Relaxed structures from a DFT study of interstitial Ti at the Lomer edge dislocation in Si (Fd-3m)

They can include metastable forms and reference structures, such as a clean host or a free molecule. Learned potentials proposed many of the starting structures, and made any amorphous part.

The defect in the dipole's cell (Si560Ti, net moment 2 μB), relaxed in r2SCAN:
561
Lattice="19.118 -19.3038 -1.9265 19.1181 19.3038 1.9234 0 0 15.3992" pbc="T T T"
Si 19.213 -17.23 -0.004
Si 17.422 -15.806 0.003
Si 21.232 -15.841 0
Si 15.898 -11.653 0.005
Si 19.666 -11.676 0.024
Si 23.49 -11.704 0.01
Si 12.154 -11.576 -0.015
Si 25.466 -10.357 0.006
Si 10.217 -10.306 -0.009
Si 14.052 -10.275 0.002
Si 17.792 -10.294 0.002
Si 21.583 -10.299 0.011
Si 8.262 -6.471 0
Si 12.104 -6.461 -0.003
Si 15.82 -6.292 -0.002
Si 19.531 -6.175 -0.001
Si 23.401 -6.15 -0.001
Si 27.335 -6.06 0.011
Si 31.223 -6.112 0.028
Si 10.18 -5.23 -0.002
Si 6.476 -5.017 -0.003
Si 13.888 -5.011 -0.002
Si 17.576 -4.802 -0.001
Si 21.398 -4.793 -0.001
Si 25.293 -4.736 0.002
Si 29.285 -4.62 0.023
Si 8.991 -1.239 -0.001
Si 11.374 -1.238 -0.001
Si 5.393 -0.757 -0.002
Si 14.98 -0.76 -0.001
Si 1.54 -0.666 0.001
Si 18.861 -0.704 -0.001
Si 22.743 -0.664 -0.001
Si 35.892 -0.686 -0.017
Si 31.981 -0.575 -0.029
Si 26.693 -0.548 0
Si 33.272 -4.86 0.069
Si 18.852 -18.575 1.924
Si 17.606 -14.454 1.923
Si 21.411 -14.473 1.922
Si 19.557 -13.073 1.923
Si 23.411 -13.118 1.922
Si 15.842 -12.974 1.924
Si 10.206 -9.028 1.923
Si 14.044 -8.989 1.924
Si 17.783 -8.956 1.924
Si 29.301 -8.961 1.936
Si 21.573 -8.908 1.924
Si 25.456 -8.927 1.929
Si 8.27 -7.756 1.923
Si 12.118 -7.734 1.923
Si 15.889 -7.603 1.924
Si 19.632 -7.539 1.924
Si 23.489 -7.541 1.925
Si 27.379 -7.496 1.934
Si 10.186 -3.987 1.925
Si 6.573 -3.716 1.924
Si 13.8 -3.711 1.924
Si 17.391 -3.447 1.924
Si 21.224 -3.424 1.923
Si 33.456 -3.375 1.925
Si 25.176 -3.337 1.924
Si 29.321 -3.124 1.924
Si 8.497 -2.473 1.925
Si 11.875 -2.472 1.924
Si 4.975 -2.091 1.924
Si 15.402 -2.092 1.924
Si 19.206 -2.046 1.924
Si 23.07 -2.015 1.925
Si 35.557 -2.024 1.924
Si 27.075 -1.898 1.925
Si 31.586 -1.904 1.919
Si 7.936 1.897 1.924
Si 12.454 1.891 1.925
Si 3.95 2.043 1.929
Si 16.464 2.019 1.925
Si 20.329 2.053 1.924
Si 24.132 2.097 1.923
Si 34.558 2.112 1.916
Si 27.656 2.472 1.919
Si 31.041 2.468 1.923
Si 10.196 3.102 1.925
Si 14.354 3.333 1.925
Si 6.051 3.356 1.927
Si 18.309 3.431 1.925
Si 22.142 3.456 1.924
Si 25.732 3.718 1.922
Si 32.956 3.724 1.919
Si 29.349 3.983 1.92
Si 8.263 7.476 1.929
Si 12.133 7.46 1.929
Si 16.047 7.553 1.926
Si 19.895 7.554 1.923
Si 23.631 7.618 1.917
Si 27.404 7.732 1.914
Si 10.196 8.905 1.931
Si 14.058 8.904 1.93
Si 17.964 8.941 1.924
Si 21.735 8.983 1.918
Si 25.476 9.002 1.917
Si 23.655 13.014 1.914
Si 16.078 13.081 1.937
Si 19.949 13.126 1.908
Si 21.893 14.516 1.909
Si 18.047 14.486 1.957
Si 17.422 -15.805 3.843
Si 21.232 -15.841 3.845
Si 15.897 -11.652 3.843
Si 19.663 -11.677 3.823
Si 23.486 -11.708 3.837
Si 25.462 -10.365 3.843
Si 14.051 -10.274 3.847
Si 17.79 -10.293 3.846
Si 21.581 -10.301 3.835
Si 8.272 -6.475 3.848
Si 15.824 -6.293 3.849
Si 19.535 -6.175 3.848
Si 23.409 -6.147 3.85
Si 31.27 -6.063 3.849
Si 27.357 -6.039 3.849
Si 6.488 -5.022 3.848
Si 13.892 -5.012 3.849
Si 17.579 -4.802 3.849
Si 21.403 -4.793 3.848
Si 33.332 -4.766 3.849
Si 25.303 -4.731 3.85
Si 29.321 -4.582 3.849
Si 8.996 -1.239 3.849
Si 5.402 -0.757 3.85
Si 14.981 -0.76 3.849
Si 1.543 -0.688 3.85
Si 18.86 -0.704 3.849
Si 22.74 -0.663 3.849
Si 35.917 -0.663 3.848
Si 31.99 -0.553 3.849
Si 26.689 -0.545 3.849
Si 7.538 0.548 3.849
Si 12.844 0.543 3.85
Si 3.603 0.687 3.849
Si 16.794 0.668 3.85
Si 20.675 0.711 3.849
Si 24.553 0.765 3.849
Si 34.121 0.777 3.847
Si 28.151 1.242 3.849
Si 30.535 1.238 3.849
Si 6.178 4.75 3.849
Si 18.13 4.8 3.85
Si 21.952 4.812 3.849
Si 25.632 5.021 3.849
Si 33.043 5.027 3.848
Si 29.34 5.231 3.849
Si 8.238 6.028 3.849
Si 19.996 6.188 3.849
Si 23.7 6.311 3.85
Si 27.417 6.468 3.85
Si 31.256 6.472 3.848
Si 21.725 10.326 3.842
Si 25.461 10.291 3.844
Si 19.869 11.748 3.842
Si 23.613 11.689 3.841
Si 22.101 15.856 3.846
Si 20.301 17.276 3.844
Si 19.213 -17.23 3.851
Si 12.152 -11.574 3.864
Si 10.215 -10.304 3.858
Si 12.11 -6.462 3.851
Si 10.187 -5.232 3.85
Si 11.379 -1.24 3.85
Si 10.197 4.56 3.85
Si 14.229 4.728 3.85
Si 12.162 6.013 3.851
Si 16.124 6.151 3.85
Si 14.054 10.336 3.856
Si 17.965 10.326 3.853
Si 16.038 11.694 3.865
Si 12.113 11.768 3.871
Si 18.286 15.883 3.859
Si 17.665 -14.362 5.697
Si 21.444 -14.437 5.742
Si 19.603 -13.02 5.741
Si 18.847 -18.565 5.786
Si 23.433 -13.099 5.759
Si 15.845 -12.962 5.767
Si 10.2 -9.012 5.778
Si 14.053 -8.995 5.775
Si 17.788 -8.959 5.771
Si 29.299 -8.963 5.761
Si 21.564 -8.926 5.768
Si 25.451 -8.934 5.766
Si 8.264 -7.745 5.778
Si 12.125 -7.737 5.777
Si 15.894 -7.605 5.774
Si 23.481 -7.552 5.769
Si 19.634 -7.541 5.771
Si 27.375 -7.5 5.763
Si 10.185 -3.987 5.776
Si 6.573 -3.717 5.774
Si 13.8 -3.712 5.775
Si 17.391 -3.448 5.774
Si 21.224 -3.425 5.773
Si 33.456 -3.375 5.773
Si 25.176 -3.336 5.773
Si 29.321 -3.124 5.775
Si 8.496 -2.472 5.774
Si 11.874 -2.473 5.776
Si 4.975 -2.092 5.775
Si 15.402 -2.092 5.774
Si 19.205 -2.046 5.774
Si 23.07 -2.016 5.774
Si 35.557 -2.024 5.773
Si 27.075 -1.897 5.773
Si 31.586 -1.904 5.779
Si 7.936 1.896 5.775
Si 12.454 1.891 5.775
Si 3.949 2.043 5.769
Si 16.464 2.019 5.775
Si 20.329 2.053 5.775
Si 24.132 2.097 5.775
Si 34.559 2.112 5.778
Si 27.656 2.472 5.778
Si 31.04 2.467 5.775
Si 10.196 3.101 5.775
Si 14.355 3.333 5.776
Si 6.051 3.355 5.771
Si 18.309 3.431 5.775
Si 22.142 3.457 5.775
Si 25.732 3.718 5.777
Si 32.956 3.724 5.777
Si 29.349 3.983 5.778
Si 8.258 7.468 5.773
Si 12.134 7.457 5.775
Si 16.051 7.551 5.776
Si 19.901 7.552 5.776
Si 23.629 7.623 5.779
Si 27.401 7.737 5.782
Si 10.19 8.891 5.775
Si 14.062 8.901 5.776
Si 17.972 8.935 5.776
Si 21.732 8.991 5.777
Si 25.472 9.01 5.779
Si 23.675 12.999 5.772
Si 16.109 13.117 5.776
Si 19.973 13.11 5.774
Si 18.104 14.491 5.774
Si 21.919 14.495 5.773
Si 19.317 -17.122 7.631
Si 17.549 -15.666 7.606
Si 33.271 -4.861 7.629
Si 21.302 -15.779 7.668
Si 15.914 -11.657 7.697
Si 19.661 -11.69 7.691
Si 23.488 -11.709 7.692
Si 12.153 -11.562 7.701
Si 25.464 -10.361 7.694
Si 10.215 -10.297 7.701
Si 14.063 -10.28 7.7
Si 17.799 -10.292 7.696
Si 21.579 -10.308 7.695
Si 8.261 -6.466 7.703
Si 12.106 -6.461 7.701
Si 15.822 -6.294 7.7
Si 19.532 -6.178 7.697
Si 23.399 -6.156 7.695
Si 27.333 -6.063 7.685
Si 31.221 -6.114 7.67
Si 10.181 -5.23 7.702
Si 6.474 -5.013 7.704
Si 13.89 -5.011 7.701
Si 17.577 -4.803 7.699
Si 21.398 -4.796 7.697
Si 25.29 -4.74 7.693
Si 29.283 -4.622 7.674
Si 8.991 -1.239 7.699
Si 11.374 -1.239 7.701
Si 5.393 -0.758 7.701
Si 14.98 -0.76 7.699
Si 1.539 -0.666 7.698
Si 18.861 -0.704 7.699
Si 22.743 -0.664 7.699
Si 35.892 -0.686 7.713
Si 31.982 -0.575 7.727
Si 26.693 -0.548 7.697
Si 7.533 0.549 7.701
Si 12.843 0.543 7.7
Si 3.603 0.696 7.692
Si 16.794 0.667 7.7
Si 20.677 0.71 7.699
Si 24.558 0.762 7.699
Si 34.141 0.787 7.723
Si 28.164 1.234 7.702
Si 30.547 1.228 7.7
Si 10.2 4.559 7.699
Si 14.232 4.728 7.7
Si 6.185 4.751 7.694
Si 18.134 4.799 7.701
Si 21.959 4.811 7.702
Si 25.65 5.008 7.712
Si 33.08 4.981 7.733
Si 29.364 5.209 7.718
Si 8.243 6.028 7.698
Si 12.165 6.013 7.7
Si 16.127 6.151 7.701
Si 20.001 6.186 7.702
Si 23.714 6.302 7.705
Si 31.288 6.44 7.716
Si 27.437 6.453 7.709
Si 14.053 10.336 7.694
Si 17.963 10.327 7.697
Si 21.721 10.33 7.707
Si 25.456 10.3 7.705
Si 16.037 11.694 7.686
Si 23.608 11.695 7.707
Si 12.111 11.766 7.679
Si 19.866 11.75 7.707
Si 18.287 15.883 7.69
Si 22.101 15.856 7.701
Si 20.301 17.276 7.702
Si 33.316 -3.528 9.544
Si 35.259 -2.099 9.545
Si 18.818 -18.263 9.625
Si 17.656 -14.419 9.623
Si 21.44 -14.445 9.623
Si 23.431 -13.101 9.622
Si 15.869 -12.968 9.624
Si 19.587 -13.043 9.623
Si 10.201 -9.012 9.625
Si 14.053 -8.995 9.625
Si 17.79 -8.962 9.624
Si 29.298 -8.96 9.619
Si 21.565 -8.927 9.622
Si 25.451 -8.933 9.621
Si 8.263 -7.746 9.626
Si 12.125 -7.737 9.625
Si 15.895 -7.606 9.624
Si 23.481 -7.552 9.622
Si 19.634 -7.542 9.623
Si 27.373 -7.498 9.619
Si 10.168 -3.983 9.626
Si 6.544 -3.705 9.627
Si 13.791 -3.709 9.626
Si 17.386 -3.449 9.624
Si 21.217 -3.428 9.623
Si 25.159 -3.348 9.62
Si 29.25 -3.184 9.597
Si 8.476 -2.467 9.624
Si 11.862 -2.471 9.628
Si 4.931 -2.086 9.626
Si 15.396 -2.093 9.624
Si 19.201 -2.048 9.624
Si 23.063 -2.02 9.622
Si 31.459 -2.041 9.562
Si 27.055 -1.915 9.616
Si 7.943 1.896 9.625
Si 12.457 1.892 9.625
Si 16.469 2.019 9.625
Si 3.967 2.052 9.613
Si 20.341 2.052 9.625
Si 24.154 2.093 9.627
Si 34.815 2.181 9.574
Si 31.116 2.413 9.641
Si 10.201 3.101 9.626
Si 14.359 3.333 9.626
Si 6.067 3.359 9.622
Si 18.317 3.43 9.626
Si 22.158 3.454 9.626
Si 25.776 3.695 9.637
Si 29.419 3.945 9.643
Si 8.262 7.474 9.621
Si 12.133 7.46 9.622
Si 16.047 7.553 9.625
Si 19.895 7.555 9.626
Si 23.629 7.622 9.627
Si 27.403 7.74 9.627
Si 10.195 8.904 9.62
Si 14.058 8.905 9.621
Si 17.964 8.941 9.626
Si 21.733 8.986 9.628
Si 25.474 9.007 9.627
Si 23.654 13.017 9.634
Si 16.077 13.081 9.613
Si 19.948 13.128 9.642
Si 18.045 14.487 9.592
Si 21.891 14.518 9.639
Si 27.714 2.444 9.651
Si 33.05 3.653 9.674
Si 12.153 -11.562 11.548
Si 25.464 -10.36 11.549
Si 10.215 -10.297 11.549
Si 14.063 -10.28 11.549
Si 21.579 -10.308 11.55
Si 8.257 -6.467 11.55
Si 12.104 -6.46 11.549
Si 15.821 -6.295 11.549
Si 19.53 -6.179 11.548
Si 23.397 -6.156 11.548
Si 27.332 -6.059 11.548
Si 31.221 -6.101 11.549
Si 10.177 -5.231 11.549
Si 6.468 -5.014 11.549
Si 13.888 -5.012 11.549
Si 17.575 -4.804 11.549
Si 21.396 -4.796 11.548
Si 33.257 -4.823 11.549
Si 25.287 -4.74 11.548
Si 29.28 -4.613 11.549
Si 8.974 -1.234 11.549
Si 11.363 -1.232 11.55
Si 34.499 -1.004 11.547
Si 31.984 -0.895 11.548
Si 14.979 -0.76 11.549
Si 18.864 -0.704 11.549
Si 22.753 -0.667 11.548
Si 1.402 -0.608 11.549
Si 26.72 -0.559 11.547
Si 12.841 0.543 11.55
Si 16.796 0.667 11.549
Si 20.684 0.708 11.549
Si 24.576 0.755 11.549
Si 30.712 1.108 11.548
Si 35.487 1.059 11.547
Si 28.267 1.167 11.547
Si 10.202 4.563 11.549
Si 14.231 4.729 11.55
Si 6.187 4.753 11.549
Si 18.133 4.799 11.55
Si 21.958 4.81 11.55
Si 25.646 5.013 11.548
Si 33.076 5.024 11.548
Si 29.363 5.22 11.548
Si 8.245 6.033 11.549
Si 12.165 6.018 11.549
Si 16.125 6.153 11.55
Si 19.999 6.186 11.55
Si 23.711 6.303 11.549
Si 27.434 6.455 11.548
Si 31.277 6.463 11.548
Si 14.042 10.33 11.546
Si 25.456 10.297 11.55
Si 16.014 11.695 11.548
Si 12.109 11.772 11.542
Si 18.146 15.85 11.525
Si 20.213 17.32 11.539
Si 19.319 -17.121 11.616
Si 21.303 -15.778 11.578
Si 17.55 -15.665 11.64
Si 15.915 -11.658 11.551
Si 19.662 -11.691 11.555
Si 23.488 -11.708 11.552
Si 17.8 -10.292 11.551
Si 5.343 -0.749 11.55
Si 7.512 0.555 11.55
Si 3.558 0.731 11.55
Si 17.949 10.331 11.552
Si 21.716 10.329 11.552
Si 19.857 11.747 11.557
Si 23.606 11.689 11.551
Si 22.033 15.888 11.573
Si 27.714 2.442 13.444
Si 33.051 3.652 13.421
Si 18.847 -18.564 13.461
Si 17.666 -14.362 13.549
Si 21.446 -14.435 13.504
Si 23.435 -13.096 13.486
Si 15.846 -12.963 13.481
Si 19.605 -13.019 13.505
Si 10.199 -9.012 13.472
Si 14.052 -8.995 13.473
Si 17.788 -8.96 13.476
Si 29.298 -8.959 13.477
Si 21.564 -8.926 13.477
Si 25.451 -8.932 13.476
Si 8.262 -7.746 13.473
Si 12.124 -7.737 13.472
Si 15.894 -7.606 13.474
Si 23.48 -7.551 13.475
Si 19.633 -7.541 13.475
Si 27.374 -7.497 13.478
Si 10.168 -3.983 13.473
Si 6.544 -3.707 13.473
Si 13.79 -3.709 13.472
Si 17.386 -3.448 13.473
Si 21.217 -3.427 13.473
Si 25.16 -3.345 13.474
Si 29.251 -3.183 13.499
Si 8.476 -2.467 13.474
Si 11.861 -2.471 13.472
Si 4.932 -2.087 13.474
Si 15.396 -2.092 13.473
Si 35.262 -2.098 13.549
Si 19.201 -2.047 13.473
Si 23.064 -2.019 13.475
Si 31.46 -2.039 13.534
Si 27.056 -1.914 13.479
Si 7.944 1.897 13.474
Si 12.458 1.893 13.474
Si 16.469 2.02 13.474
Si 3.968 2.054 13.486
Si 20.341 2.052 13.473
Si 24.154 2.093 13.47
Si 34.817 2.181 13.52
Si 31.117 2.411 13.455
Si 10.202 3.103 13.474
Si 14.358 3.335 13.475
Si 6.068 3.361 13.477
Si 18.316 3.43 13.474
Si 22.158 3.454 13.473
Si 25.776 3.694 13.459
Si 29.419 3.944 13.453
Si 8.261 7.475 13.475
Si 12.131 7.461 13.475
Si 16.045 7.552 13.475
Si 19.894 7.555 13.474
Si 23.629 7.621 13.472
Si 27.403 7.739 13.47
Si 10.194 8.905 13.475
Si 14.055 8.905 13.475
Si 17.961 8.939 13.475
Si 21.732 8.984 13.473
Si 25.473 9.006 13.472
Si 23.651 13.011 13.473
Si 16.046 13.089 13.476
Si 19.93 13.133 13.474
Si 18.007 14.466 13.474
Si 21.881 14.501 13.473
Ti 18.091 17.416 13.473
Si 33.317 -3.526 13.553
Si 7.534 0.549 15.398
Si 12.843 0.543 15.399
Si 3.603 0.697 15.405
Si 16.794 0.668 15.399
Si 20.677 0.71 15.399
Si 24.559 0.762 15.399
Si 34.141 0.787 15.371
Si 28.164 1.234 15.394
Si 30.547 1.228 15.397
Si 10.201 4.562 15.4
Si 14.231 4.729 15.4
Si 6.187 4.754 15.404
Si 18.133 4.8 15.399
Si 21.958 4.81 15.397
Si 25.651 5.005 15.384
Si 33.082 4.98 15.362
Si 29.365 5.207 15.377
Si 8.246 6.034 15.402
Si 12.164 6.018 15.401
Si 16.125 6.153 15.4
Si 19.999 6.186 15.398
Si 23.716 6.298 15.391
Si 27.438 6.45 15.386
Si 31.289 6.439 15.379
Si 14.042 10.33 15.404
Si 17.949 10.331 15.398
Si 21.716 10.328 15.394
Si 25.456 10.296 15.395
Si 16.014 11.694 15.402
Si 19.857 11.747 15.391
Si 23.606 11.688 15.394
Si 12.109 11.773 15.408
Si 18.147 15.851 15.424
Si 22.033 15.886 15.375
Si 20.215 17.319 15.406
